Relaxed point defects in MgSnP2 (P-4m2)

Each is one defect in a periodic cell, named by the atoms that it adds and removes. Nearby atoms may have rearranged, and its site needn't be the most stable one. Unless it was free, the lattice is the bulk crystal's, which may come from another functional.

One interstitial Sn atom (Mg12P24Sn13, charge +1, atomic moments summing to 0.6 μB), relaxed in r2SCAN+rVV10:
49
Lattice="-4.0693 -8.1386 -5.9623 4.0693 -8.1386 5.9623 -8.1386 4.0693 5.9623" pbc="T T T"
Sn -6.104 -6.121 -3.005
Sn -1.987 -10.557 -2.589
Sn -1.991 -5.653 -2.592
P -2.01 -8.092 -1.623
P -6.005 -4.042 -1.581
P -6.113 -8.113 -1.472
P -2.032 -12.655 -1.327
P -2.029 -3.564 -1.321
Mg -7.997 -4.069 -0.152
Mg -4.024 -8.123 -0.088
Mg -8.15 -8.087 -0.016
Mg -4.094 -3.987 0.048
P -0.038 -10.17 1.331
P -4.061 -10.163 1.404
P -4.052 -6.091 1.405
P -0.05 -6.06 1.358
P -4.093 -1.965 1.499
P 0.111 -14.232 1.586
P -8.194 -6.105 1.561
P -8.192 -2.026 1.561
P 0.087 -1.948 1.61
Sn -10.194 -4.037 1.679
Sn -6.1 -10.156 2.905
Sn -2.026 -10.145 2.891
Sn -6.061 -6.096 2.944
Sn -2.035 -6.096 2.927
Sn -6.091 -2.007 3.011
Sn -2.06 -2.006 2.993
P 1.908 -8.116 4.338
P -6.115 -12.19 4.442
P -6.089 -8.143 4.417
P -2.058 -8.139 4.41
P -2.003 -4.074 4.427
P -6.06 -4.074 4.451
P -6.122 0.025 4.497
Mg 3.9 -8.107 5.761
Mg -8.138 -4.037 5.842
Mg -8.059 -8.225 5.947
Mg -4.075 -8.19 5.914
Mg -0.058 -8.121 5.916
Mg -4.021 -4.083 5.904
Mg -0.049 -4.115 5.986
Mg -8.089 0.154 6.012
P -4.05 -6.127 7.369
P -0.019 -6.126 7.449
P -4.056 -2.03 7.355
Sn -6.136 -5.984 8.769
Sn -6.134 -2.109 8.772
Sn -2.057 -6.122 8.927

P in place of one Mg atom (Mg11P25Sn12, charge +1), loosely relaxed in r2SCAN+rVV10:
48
Lattice="-4.0693 -8.1386 -5.9623 4.0693 -8.1386 5.9623 -8.1386 4.0693 5.9623" pbc="T T T"
P -4.033 -8.197 -5.778
Sn -6.206 -6.132 -2.96
P -2.007 -12.128 -1.501
P -6.153 -8.148 -1.453
P -2.037 -8.133 -1.502
P -2.078 -4.177 -1.472
P -6.153 -4.075 -1.496
Mg -8.264 -4.046 -0.103
Mg -4.044 -12.183 -0.031
Mg -4.072 -8.086 -0.035
Mg -4.128 -4.091 0.006
Mg -0.01 -4.096 0.003
Mg 0.005 -8.158 0.06
P -0.125 -14.401 1.389
P -3.916 -10.13 1.382
P -8.167 -6.059 1.413
P -8.183 -2.024 1.403
P -4.045 -6.099 1.496
P -4.155 -2.069 1.505
P -0.201 -1.937 1.46
P 0.134 -10.214 1.565
P 0.11 -6.114 1.585
Sn -5.977 -10.134 2.844
Sn -6.123 -6.072 2.95
Sn -10.18 -6.049 2.922
Sn -10.174 -2.092 2.916
Sn -1.968 -10.184 2.972
Sn -2.003 -6.122 3.004
Sn -6.199 -2.018 2.978
Sn -2.189 -2.074 3.068
P -6.242 -12.118 4.36
P -6.06 -8.134 4.396
P -6.156 0.052 4.433
P -1.931 -8.164 4.484
P -6.16 -4.052 4.463
P -2.058 -4.117 4.533
P 2.257 -8.165 4.765
Mg -8.065 -8.144 5.913
Mg -4.035 -8.122 5.894
Mg -4.151 0.018 5.947
Mg 0.045 -8.174 6.05
Mg -4.135 -4.068 5.956
P -4.065 -6.111 7.419
P 0 -6.089 7.386
P -4.025 -2.019 7.406
Sn -2.026 -6.053 8.886
Sn -5.957 -6.166 9.047
Sn -5.931 -2.016 9.034

P in place of one Mg atom (Mg11P25Sn12, charge +2, atomic moments summing to 0.5 μB), loosely relaxed in r2SCAN+rVV10:
48
Lattice="-4.0693 -8.1386 -5.9623 4.0693 -8.1386 5.9623 -8.1386 4.0693 5.9623" pbc="T T T"
P -4.066 -8.135 -5.906
Sn -6.205 -6.114 -2.98
P -2.052 -12.107 -1.512
P -6.117 -8.143 -1.509
P -2.044 -8.141 -1.504
P -2.098 -4.168 -1.508
P -6.168 -4.071 -1.502
Mg -4.084 -12.159 -0.017
Mg -4.087 -8.15 -0.006
Mg 0.017 -8.144 0.031
Mg -8.193 -4.084 0.006
Mg -4.136 -4.115 -0.012
P -0.1 -14.391 1.339
P -0.081 -1.88 1.316
P -8.094 -6.121 1.442
P -4.134 -2.067 1.446
P -8.136 -2.032 1.435
P -4.041 -10.168 1.501
P -4.041 -6.124 1.475
P 0.08 -6.095 1.543
P 0.058 -10.184 1.552
Sn -10.122 -6.036 2.908
Sn -10.155 -2.102 2.912
Sn -2.015 -10.159 2.999
Sn -6.077 -10.137 2.993
Sn -6.07 -6.104 2.98
Sn -2.01 -6.091 2.977
Sn -6.135 -2.068 2.984
Sn -2.134 -2.009 2.952
P -2.019 -4.037 4.438
P -6.061 -8.125 4.491
P -1.944 -8.117 4.477
P -6.112 -4.084 4.483
P -6.11 -0.028 4.469
P -6.268 -12.219 4.556
P 2.211 -8.14 4.706
Mg -8.12 -8.103 5.91
Mg -4.005 -8.122 5.942
Mg -4.06 -4.059 5.938
Mg -8.156 -0.04 5.899
Mg -4.08 -0.028 5.953
Mg 0.009 -8.131 6.055
P -4.064 -6.093 7.444
P -0.051 -6.058 7.424
P -4.028 -2.048 7.461
Sn -2.06 -6.144 8.945
Sn -6.021 -6.166 8.998
Sn -5.999 -1.972 8.997

Mg in place of one P atom (Mg13P23Sn12, charge +1), relaxed in r2SCAN+rVV10:
48
Lattice="-4.0693 -8.1386 -5.9623 4.0693 -8.1386 5.9623 -8.1386 4.0693 5.9623" pbc="T T T"
Sn -6.172 -6.329 -3.429
P -6.093 -4.225 -1.675
P -6.148 -8.126 -1.594
P -2.027 -4.182 -1.555
P -2.133 -12.246 -1.521
P -1.967 -8.175 -1.531
Mg -4.084 -8.141 -0.156
Mg -8.026 -4.161 -0.031
Mg -4.093 -4.092 0.016
Mg -0.04 -4.091 0.034
Mg 0.018 -16.093 0.15
P -4.144 -10.176 1.383
P -4.064 -6.166 1.415
P -7.882 -2.12 1.416
P -8.108 -6.171 1.478
P -0.003 -6.191 1.455
P -4.01 -2.066 1.473
P 0.021 -1.963 1.45
P 0 -10.329 1.579
Sn -10.058 -2.252 2.644
Mg 0.043 -12.562 2.852
Sn -6.059 -6.133 2.947
Sn -2.05 -6.146 2.934
Sn -6.114 -10.213 2.962
Sn -2.198 -10.185 2.961
Sn -10.158 -6.128 2.951
Sn -5.995 -2.076 3.025
Sn -2 -2.066 2.978
P -2.066 -8.173 4.433
P -2.045 -4.118 4.423
P -6.01 -8.177 4.459
P -6.056 -4.139 4.49
P -6.138 -0.054 4.541
P -6.096 -12.168 4.569
P 2.043 -8.084 4.584
Mg -8.144 -7.905 5.608
Mg -8.108 -4.166 5.929
Mg -4.046 -0.042 5.934
Mg -4.022 -8.17 6.028
Mg -0.083 -8.177 5.964
Mg -4.032 -4.113 5.967
Mg -0.08 -4.131 5.963
P -0.278 -6.144 7.417
P -4.075 -2.072 7.44
P -4.1 -6.112 7.495
Sn -6.113 -2.075 8.917
Sn -6.014 -6.061 9.068
Sn -2.13 -6.124 9.068

Mg in place of one P atom (Mg13P23Sn12, charge +5), relaxed in r2SCAN+rVV10:
48
Lattice="-4.0693 -8.1386 -5.9623 4.0693 -8.1386 5.9623 -8.1386 4.0693 5.9623" pbc="T T T"
Sn -6.553 -6.087 -2.626
P -2.107 -12.252 -1.507
P -6.062 -8.16 -1.482
P -6.059 -4.026 -1.455
P -2.042 -8.157 -1.409
P -1.998 -4.041 -1.393
Mg -4.203 -12.071 0.004
Mg -8.127 -8.145 0.034
Mg 0.027 -8.179 0.113
Mg -4.081 -8.073 0.075
Mg -8.101 -4.105 0.116
Mg -4.051 -4.136 0.067
P -4.077 -10.125 1.477
P -8.053 -6.151 1.531
P -4.025 -6.1 1.528
P -0.022 -6.09 1.461
P -4.045 -2.086 1.485
P -8.026 -2.024 1.5
P -0.036 -10.234 1.597
P 0.037 -1.948 1.567
Sn -10.083 -6.018 2.945
Sn -6.097 -10.161 2.957
Sn -2.125 -10.122 3.013
Sn -6.012 -6.108 3.023
Sn -2.011 -6.093 3.005
Sn -5.997 -2.083 3.046
Sn -2.053 -2.061 2.976
Sn -9.63 -2.036 3.341
P -5.924 -12.223 4.407
P -6.023 -8.175 4.478
P -2.056 -8.114 4.49
P 2.022 -8.09 4.461
P -6.148 -4.102 4.523
P -2.069 -4.06 4.462
P -6.063 -0.006 4.483
Mg -8.085 -7.67 5.617
Mg -8.001 3.658 5.611
Mg -4.09 -4.059 5.919
Mg -0.092 -8.286 5.953
Mg -4.05 -8.126 5.998
Mg 1.988 -6.097 5.955
Mg -8.046 0.06 6.052
P -4.095 -6.07 7.424
P -0.032 -6.11 7.39
P -4.012 -2.057 7.405
Sn -6.077 -2.032 8.766
Sn -6.082 -6.184 8.916
Sn -2.14 -6.146 8.966

Mg in place of one P atom (Mg13P23Sn12, charge -1), relaxed in r2SCAN+rVV10:
48
Lattice="-4.0693 -8.1386 -5.9623 4.0693 -8.1386 5.9623 -8.1386 4.0693 5.9623" pbc="T T T"
Sn -2.273 -6.091 -3.306
Sn -5.813 -6.11 -2.955
Sn -2.064 -10.093 -2.897
P -2.034 -8.004 -1.54
P -2.037 -4.174 -1.546
P -1.931 -12.242 -1.395
P -6.129 -8.15 -1.421
P -6.106 -4.068 -1.431
Mg -0.037 -8.191 -0.022
Mg -8.152 -8.108 0.037
Mg -4.037 -8.127 -0.035
Mg -4.026 -4.055 -0.024
Mg -0.043 -4.017 -0.017
Mg -8.09 -4.057 0.068
Mg -2.045 -14.25 0.188
P -0.042 -10.311 1.43
P -4.051 -10.148 1.474
P -8.152 -6.104 1.546
P -4.065 -6.097 1.47
P 0.036 -6.105 1.458
P -4.055 -2.067 1.527
P -8.083 -2.026 1.507
P -0.003 -1.908 1.459
Sn -2.013 -6.103 2.949
Sn -6.061 -10.162 2.987
Sn -2.034 -10.237 2.997
Sn 1.962 -10.243 3.04
Sn -6.085 -6.087 3.002
Sn -6.11 -2.043 3.011
Sn -2.022 -1.977 3
P -1.998 -8.146 4.424
P -2.026 -4.063 4.437
P -6.026 -12.195 4.476
P -6.005 -8.14 4.483
P -6.089 -4.076 4.526
P -6.111 0.005 4.515
P 2.13 -8.122 4.567
Mg -7.92 -8.379 6.044
Mg -3.976 -8.152 5.996
Mg -0.078 -8.202 6.011
Mg -4.037 -4.077 5.973
Mg -0.085 -4.037 5.992
Mg -7.927 -11.984 6.054
P -4.132 -6.093 7.472
P -0.047 -6.109 7.521
P -4.033 -2.031 7.455
Sn -6.07 -2.044 8.936
Sn -2.112 -6.112 8.972

Mg in place of one P atom (Mg13P23Sn12, charge +2, atomic moments summing to 0.5 μB), relaxed in r2SCAN+rVV10:
48
Lattice="-4.0693 -8.1386 -5.9623 4.0693 -8.1386 5.9623 -8.1386 4.0693 5.9623" pbc="T T T"
Sn -6.194 -6.303 -3.267
P -6.146 -8.16 -1.566
P -6.084 -4.187 -1.638
P -2.018 -4.162 -1.555
P -2.129 -12.25 -1.529
P -2.017 -8.196 -1.527
Mg -4.101 -8.152 -0.095
Mg -8.042 -4.161 -0.015
Mg -4.083 -4.098 0.037
Mg -0.016 -4.102 0.046
P -4.134 -10.191 1.395
P -4.066 -6.162 1.428
P -7.935 -2.105 1.409
P -8.113 -6.164 1.479
P -0.012 -6.19 1.46
P -4.045 -2.066 1.474
P -0.006 -1.985 1.458
P 0.007 -10.318 1.569
Sn -10.007 -2.217 2.788
Mg 0.035 -12.52 2.853
Sn -10.169 -6.145 2.934
Sn -6.064 -6.13 2.949
Sn -2.053 -6.144 2.942
Sn -6.118 -10.206 2.95
Sn -2.19 -10.161 2.964
Sn -6.024 -2.08 3.028
Sn -2.029 -2.088 2.974
P -6.009 -8.178 4.447
P -2.057 -8.166 4.443
P -2.056 -4.122 4.432
P -6.052 -12.183 4.523
P 2.034 -8.099 4.543
P -6.09 -4.135 4.487
P -6.136 -0.046 4.517
Mg -8.139 -7.88 5.585
Mg -0.063 -8.193 5.95
Mg -8.128 -4.15 5.936
Mg -0.068 -4.118 5.944
Mg -8.103 -12.159 5.973
Mg -4.031 -8.158 6.004
Mg -4.053 -4.097 5.951
Mg -4.071 -0.035 5.955
P -0.196 -6.146 7.389
P -4.075 -2.07 7.431
P -4.054 -6.106 7.463
Sn -6.111 -2.071 8.901
Sn -5.984 -6.054 9.017
Sn -2.081 -6.131 9.032

Mg in place of one P atom (Mg13P23Sn12, charge +4, atomic moments summing to 0.4 μB), relaxed in r2SCAN+rVV10:
48
Lattice="-4.0693 -8.1386 -5.9623 4.0693 -8.1386 5.9623 -8.1386 4.0693 5.9623" pbc="T T T"
Sn -6.23 -6.091 -2.891
P -2.102 -12.263 -1.475
P -6.09 -8.124 -1.492
P -6.077 -4.064 -1.482
P -2.056 -8.152 -1.419
P -2.024 -4.055 -1.411
Mg -8.134 -8.121 -0.002
Mg -2.006 -14.241 0.117
Mg 0.021 -8.172 0.091
Mg -4.113 -8.091 0.053
Mg -8.096 -4.133 0.067
Mg -4.088 -4.109 0.054
P -4.065 -10.137 1.472
P -8.071 -6.149 1.534
P -4.043 -6.1 1.51
P -0.023 -6.101 1.477
P -4.03 -2.067 1.489
P -8.027 -2.046 1.475
P -0.029 -10.214 1.59
P 0.037 -1.983 1.571
Sn -6.093 -10.159 2.946
Sn -2.11 -10.15 3.027
Sn -6.029 -6.102 3.02
Sn -2.032 -6.092 3.001
Sn -10.09 -6.05 2.97
Sn -5.999 -2.066 3.036
Sn -2.04 -2.031 3.009
Sn -9.657 -2.041 3.301
P -5.962 -12.201 4.424
P -6.029 -8.17 4.475
P -2.07 -8.12 4.481
P 2.01 -8.086 4.492
P -6.141 -4.088 4.516
P -2.079 -4.059 4.464
P -6.094 -0.004 4.486
Mg -8.077 -7.755 5.695
Mg -8.015 3.711 5.685
Mg -4.093 -4.059 5.939
Mg -0.116 -8.241 5.971
Mg -4.056 -8.119 6.005
Mg -0.143 -3.975 5.977
Mg -8.076 0.038 6.043
P -4.091 -6.068 7.45
P -0.073 -6.108 7.41
P -4.027 -2.034 7.405
Sn -6.08 -2.034 8.803
Sn -6.083 -6.158 8.934
Sn -2.099 -6.131 8.971

Sn in place of one Mg atom (Mg23P48Sn25, charge +2), relaxed in r2SCAN+rVV10:
96
Lattice="0 8.1386 11.9245 8.1386 -12.2079 0 8.1386 12.2079 0" pbc="T T T"
Mg 8.134 -4.084 0.004
Mg 8.137 0.005 0.008
Mg 4.084 4.086 0.003
Mg 8.135 4.089 0.012
Mg 12.189 4.087 0.004
Mg 4.129 0.001 0.064
Mg 12.143 0.004 0.063
P 8.136 -10.14 1.466
P 8.137 -6.124 1.486
P 4.1 -2.052 1.475
P 8.139 -2.043 1.471
P 12.181 -2.05 1.474
P 8.138 2.048 1.483
P 4.096 2.053 1.48
P 12.181 2.053 1.482
P 4.068 6.108 1.484
P 8.136 6.131 1.491
P 12.209 6.107 1.487
P 8.137 10.14 1.462
Sn 6.102 -6.095 2.981
Sn 10.173 -6.095 2.978
Sn 6.13 -2.036 2.996
Sn 10.148 -2.034 2.994
Sn 2.102 2.019 2.996
Sn 6.124 2.037 3.006
Sn 10.15 2.037 3.005
Sn 14.171 2.02 3.001
Sn 6.097 6.101 2.983
Sn 10.175 6.101 2.981
Sn 6.033 10.186 2.993
Sn 10.243 10.185 2.99
P 6.098 -4.071 4.491
P 10.177 -4.07 4.487
P 6.101 -0.006 4.493
P 10.175 -0.005 4.492
P 2.017 4.061 4.458
P 6.093 4.078 4.493
P 10.174 4.078 4.492
P 14.253 4.061 4.464
P 6.115 8.154 4.467
P 10.158 8.153 4.465
P 6.104 12.203 4.488
P 10.169 12.203 4.483
Mg 8.138 -4.072 5.952
Mg 4.076 -0.006 5.978
Mg 8.138 0.004 5.965
Mg 12.195 -0.009 5.981
Mg 4.049 4.075 5.963
Mg 8.133 4.074 5.963
Mg 12.216 4.076 5.963
Mg 4.07 8.144 5.959
Mg 12.199 8.146 5.958
Mg 8.136 8.152 5.964
Mg 8.138 12.211 5.973
Mg 8.136 16.267 5.957
P 8.138 -6.1 7.442
P 8.142 -2.046 7.447
P 4.065 2.038 7.436
P 8.139 2.036 7.436
P 12.21 2.038 7.436
P 8.137 6.11 7.43
P 8.142 10.178 7.44
P 8.14 14.248 7.438
P 4.063 6.119 7.457
P 12.212 6.12 7.456
P 4.07 10.157 7.468
P 12.212 10.161 7.466
Sn 6.115 -1.968 8.933
Sn 10.165 -1.969 8.934
Sn 6.103 2.058 8.931
Sn 10.171 2.058 8.931
Sn 2.024 6.041 8.931
Sn 14.249 6.041 8.93
Sn 6.116 6.104 8.947
Sn 10.157 6.104 8.946
Sn 6.102 14.22 8.933
Sn 10.173 14.22 8.936
Sn 6.119 10.179 8.955
Sn 10.162 10.181 8.955
P 6.083 0.024 10.448
P 10.19 0.024 10.449
P 14.219 4.047 10.444
P 6.107 4.074 10.441
P 10.162 4.075 10.441
P 6.098 8.14 10.441
P 10.176 8.14 10.439
P 6.109 12.207 10.448
P 10.187 16.256 10.447
P 2.077 8.138 10.468
P 14.195 8.14 10.467
P 10.165 12.207 10.451
Mg 8.135 0.049 11.866
Mg 4.084 4.054 11.922
Mg 12.184 4.056 11.921
Sn 16.273 8.14 11.923
Mg 8.131 16.23 11.864

Mg in place of one Sn atom (Mg25P48Sn23, charge -2), relaxed in r2SCAN+rVV10:
96
Lattice="0 8.1386 11.9245 8.1386 -12.2079 0 8.1386 12.2079 0" pbc="T T T"
Mg 8.112 -8.169 0.039
Mg 4.06 -4.068 0.003
Mg 8.126 -4.07 0.012
Mg 12.203 -4.071 0.013
Mg 4.075 0.031 0.047
Mg 8.131 0.016 0.008
Mg 12.198 0.016 0.008
Mg 16.255 0.03 0.045
Mg 4.084 4.04 0.044
Mg 8.132 8.139 0.006
P 8.145 -10.173 1.471
P 8.144 -6.094 1.486
P 4.054 -2.047 1.486
P 8.134 -2.024 1.478
P 12.207 -2.025 1.477
P 4.06 2.036 1.475
P 8.146 2.039 1.492
P 12.194 2.04 1.491
P 4.053 6.114 1.489
P 8.131 6.095 1.475
P 12.205 6.097 1.473
P 8.149 10.16 1.489
Sn 6.046 2.037 2.922
Sn 14.294 2.036 2.918
Sn 6.108 -6.111 2.982
Sn 10.166 -6.135 3.04
Sn 6.088 -2.025 2.984
Sn 10.17 -2.024 2.984
Mg 2.03 2.034 2.995
Sn 10.169 2.033 2.976
Sn 6.088 6.096 2.984
Sn 10.168 6.093 2.979
Sn 6.112 10.185 2.984
Sn 10.17 10.207 3.043
P 6.098 -4.069 4.485
P 10.168 -4.04 4.479
P 6.103 0.011 4.474
P 10.17 0.005 4.488
P 14.237 0.013 4.473
P 2.026 4.087 4.481
P 6.096 4.06 4.475
P 10.167 4.062 4.481
P 14.235 4.06 4.471
P 6.095 8.141 4.485
P 10.168 8.109 4.476
P 10.169 12.192 4.486
Mg 8.169 -8.106 5.92
Mg 4.029 -0.026 5.925
Mg 4.019 4.101 5.922
Mg 8.124 4.064 5.946
Mg 12.207 4.064 5.946
Mg 8.17 12.185 5.927
Mg 8.138 -4.063 5.965
Mg 8.126 -0.003 5.957
Mg 12.213 -0.003 5.956
Mg 4.055 8.148 5.967
Mg 8.137 8.139 5.959
Mg 12.196 8.139 5.96
P 8.122 -6.1 7.449
P 4.067 2.04 7.403
P 8.141 2.037 7.438
P 12.201 2.036 7.439
P 4.076 6.109 7.449
P 8.135 6.095 7.435
P 12.203 6.095 7.437
P 8.135 14.251 7.404
P 8.139 -2.031 7.458
P 4.064 10.179 7.46
P 8.116 10.17 7.452
P 12.226 10.171 7.453
Sn 6.083 2.035 8.922
Sn 2.029 6.113 8.945
Sn 6.102 6.109 8.948
Sn 10.167 6.104 8.94
Sn 14.234 6.109 8.95
Sn 10.17 10.178 8.93
Sn 6.117 14.244 8.924
Sn 10.17 14.246 8.909
Sn 6.105 -2.039 8.97
Sn 10.169 -2.036 8.976
Sn 10.17 2.026 8.956
Sn 6.097 10.168 8.971
P 6.102 0.019 10.438
P 6.098 4.064 10.439
P 10.166 4.074 10.45
P 14.233 4.064 10.441
P 10.165 8.141 10.44
P 6.093 12.228 10.44
P 10.167 12.217 10.43
P 10.165 16.269 10.434
P 10.169 0.007 10.47
P 2.027 8.129 10.468
P 6.093 8.123 10.458
P 14.238 8.125 10.458
Mg 8.131 12.198 11.922
Mg 12.202 12.198 11.921
